Relaxed structures: Fm-3m ZrC(100) on Pmmn CuTe(001)

7 cells of ZrC(100) on 6 of CuTe(001), with [013] along [210]; the film is strained by +1.7% and −3.1% in the plane and +0.4% along its normal. The learned potential PET-MAD placed the film on the substrate, for up to three pairs of terminations. DFT then relaxed up to 6 Å on each side of the interface, with the rest of the substrate held and the rest of the film rigid, and the same atoms of each slab alone.

The interface (35 C, 24 Cu, 24 Te and 35 Zr atoms), relaxed in r2SCAN+rVV10:
118
Lattice="6.3897 3.9844 0 -6.3897 7.9688 0 0 0 38.4" pbc="T T F"
Te -1.6 3.971 7.622
Te 1.595 3.971 7.622
Te 4.79 3.971 7.622
Te -4.795 7.956 7.622
Te -1.6 7.956 7.622
Te 1.595 7.956 7.622
Cu 1.599 1.978 9.286
Cu -1.596 5.963 9.286
Cu 1.599 5.963 9.286
Cu 4.794 5.963 9.286
Cu -1.596 9.947 9.286
Cu 1.599 9.947 9.286
Cu 0.006 3.976 9.804
Cu 3.2 3.976 9.804
Cu -3.189 7.96 9.804
Cu 0.006 7.96 9.804
Cu 3.2 7.96 9.804
Cu 0.006 11.945 9.804
Te -0.003 1.985 11.458
Te -3.198 5.969 11.458
Te -0.003 5.969 11.458
Te 3.192 5.969 11.458
Te -3.198 9.953 11.458
Te -0.003 9.953 11.458
Te -1.589 3.994 14.514
Te 1.605 3.989 14.478
Te 4.763 3.97 14.53
Te -4.772 7.959 14.542
Te 1.543 7.987 14.538
Te -1.593 7.977 14.589
Cu 1.602 2.004 16.111
Cu 1.607 5.973 16.117
Cu 4.768 5.98 16.138
Cu -4.782 5.98 16.161
Cu -1.609 5.967 16.187
Cu -1.628 9.972 16.216
Cu 0.015 3.963 16.643
Cu -3.191 4 16.664
Cu 3.159 4.013 16.673
Cu -0.018 11.939 16.68
Cu 0.021 7.936 16.756
Cu -3.226 8.002 16.754
Te -0.028 1.958 18.324
Te 0.024 5.878 18.349
Te 3.21 6.032 18.334
Te 3.117 2.085 18.37
Te -3.198 5.995 18.373
Te 0.019 9.936 18.368
Zr -1.51 2.007 21.492
Zr 3.046 3.144 21.511
C 5.326 3.728 21.523
C -1.965 4.272 21.521
Zr 0.316 4.858 21.512
Zr -2.434 6.564 21.506
C -0.142 7.155 21.541
Zr 2.141 7.697 21.529
Zr -5.165 8.27 21.531
C -2.879 8.812 21.541
Zr -0.592 9.405 21.506
C 0.787 2.589 21.552
C 2.576 5.409 21.554
C -4.71 5.993 21.553
C -1.512 2.008 23.812
Zr 0.765 2.578 23.829
C 3.056 3.144 23.821
Zr 5.331 3.713 23.824
Zr -1.967 4.287 23.823
C 0.307 4.856 23.82
Zr 2.599 5.422 23.83
Zr -4.708 5.992 23.831
C -2.425 6.558 23.821
Zr -0.147 7.128 23.828
C 2.142 7.699 23.812
C -5.167 8.27 23.812
Zr -2.879 8.841 23.828
C -0.601 9.411 23.823
Zr -1.513 2.008 26.187
C 0.769 2.577 26.187
Zr 3.051 3.146 26.187
C 5.333 3.716 26.187
C -1.969 4.285 26.187
Zr 0.313 4.854 26.187
C 2.595 5.423 26.187
C -4.708 5.992 26.187
Zr -2.426 6.561 26.187
C -0.144 7.131 26.187
Zr 2.138 7.7 26.187
Zr -5.164 8.269 26.187
C -2.882 8.838 26.187
Zr -0.6 9.408 26.187
Zr 0.767 2.578 28.512
Zr 5.331 3.717 28.512
Zr -1.972 4.286 28.512
Zr 2.593 5.424 28.512
Zr -4.71 5.993 28.512
Zr -0.146 7.132 28.512
Zr -2.884 8.839 28.512
C -1.516 2.008 28.55
C 3.048 3.146 28.55
C 0.31 4.854 28.55
C -2.429 6.562 28.55
C 2.135 7.7 28.55
C -5.167 8.269 28.55
C -0.603 9.408 28.55
Zr -1.517 2.008 30.811
Zr 3.047 3.146 30.811
Zr 0.309 4.854 30.811
Zr -2.429 6.561 30.811
Zr 2.135 7.7 30.811
Zr -5.168 8.269 30.811
Zr -0.604 9.407 30.811
C 0.768 2.577 30.888
C 5.332 3.715 30.888
C -1.97 4.284 30.888
C 2.594 5.423 30.888
C -4.709 5.992 30.888
C -0.145 7.13 30.888
C -2.883 8.838 30.888

The strained slab of Fm-3m ZrC(100) alone (35 C and 35 Zr atoms), relaxed in r2SCAN+rVV10:
70
Lattice="6.3897 3.9844 0 -6.3897 7.9688 0 0 0 23.04" pbc="T T F"
C 0.774 2.578 6.831
C 5.338 3.717 6.831
C -1.964 4.286 6.831
C 2.599 5.424 6.831
C -4.703 5.994 6.831
C -0.139 7.132 6.831
C -2.877 8.84 6.831
Zr -1.508 2.009 6.884
Zr 3.056 3.148 6.884
Zr 0.317 4.855 6.884
Zr -2.421 6.563 6.884
Zr 2.143 7.701 6.884
Zr -5.16 8.27 6.884
Zr -0.596 9.409 6.884
C -1.508 2.009 9.145
C 3.056 3.148 9.145
C 0.317 4.856 9.145
C -2.421 6.563 9.145
C 2.143 7.701 9.145
C -5.16 8.271 9.145
C -0.595 9.409 9.145
Zr 0.774 2.579 9.177
Zr 5.338 3.717 9.176
Zr -1.965 4.286 9.176
Zr 2.599 5.425 9.177
Zr -4.703 5.994 9.177
Zr -0.139 7.132 9.177
Zr -2.877 8.84 9.177
Zr -1.508 2.009 11.521
C 0.774 2.579 11.521
Zr 3.056 3.148 11.521
C 5.338 3.717 11.521
C -1.964 4.286 11.521
Zr 0.318 4.856 11.521
C 2.6 5.425 11.521
C -4.703 5.994 11.521
Zr -2.421 6.563 11.521
C -0.139 7.132 11.521
Zr 2.143 7.702 11.521
Zr -5.159 8.271 11.521
C -2.877 8.84 11.521
Zr -0.595 9.409 11.521
Zr 0.772 2.58 13.846
Zr 5.336 3.718 13.846
Zr -1.966 4.288 13.846
Zr 2.598 5.426 13.846
Zr -4.705 5.995 13.846
Zr -0.141 7.134 13.846
Zr -2.879 8.841 13.846
C -1.511 2.01 13.884
C 3.053 3.148 13.884
C 0.315 4.856 13.884
C -2.424 6.563 13.884
C 2.14 7.702 13.884
C -5.162 8.271 13.884
C -0.598 9.409 13.884
Zr -1.512 2.009 16.145
Zr 3.052 3.148 16.145
Zr 0.314 4.855 16.145
Zr -2.424 6.563 16.145
Zr 2.14 7.701 16.145
Zr -5.163 8.271 16.145
Zr -0.599 9.409 16.145
C 0.773 2.578 16.222
C 5.337 3.717 16.222
C -1.966 4.286 16.222
C 2.599 5.424 16.222
C -4.704 5.993 16.222
C -0.14 7.132 16.222
C -2.878 8.84 16.222
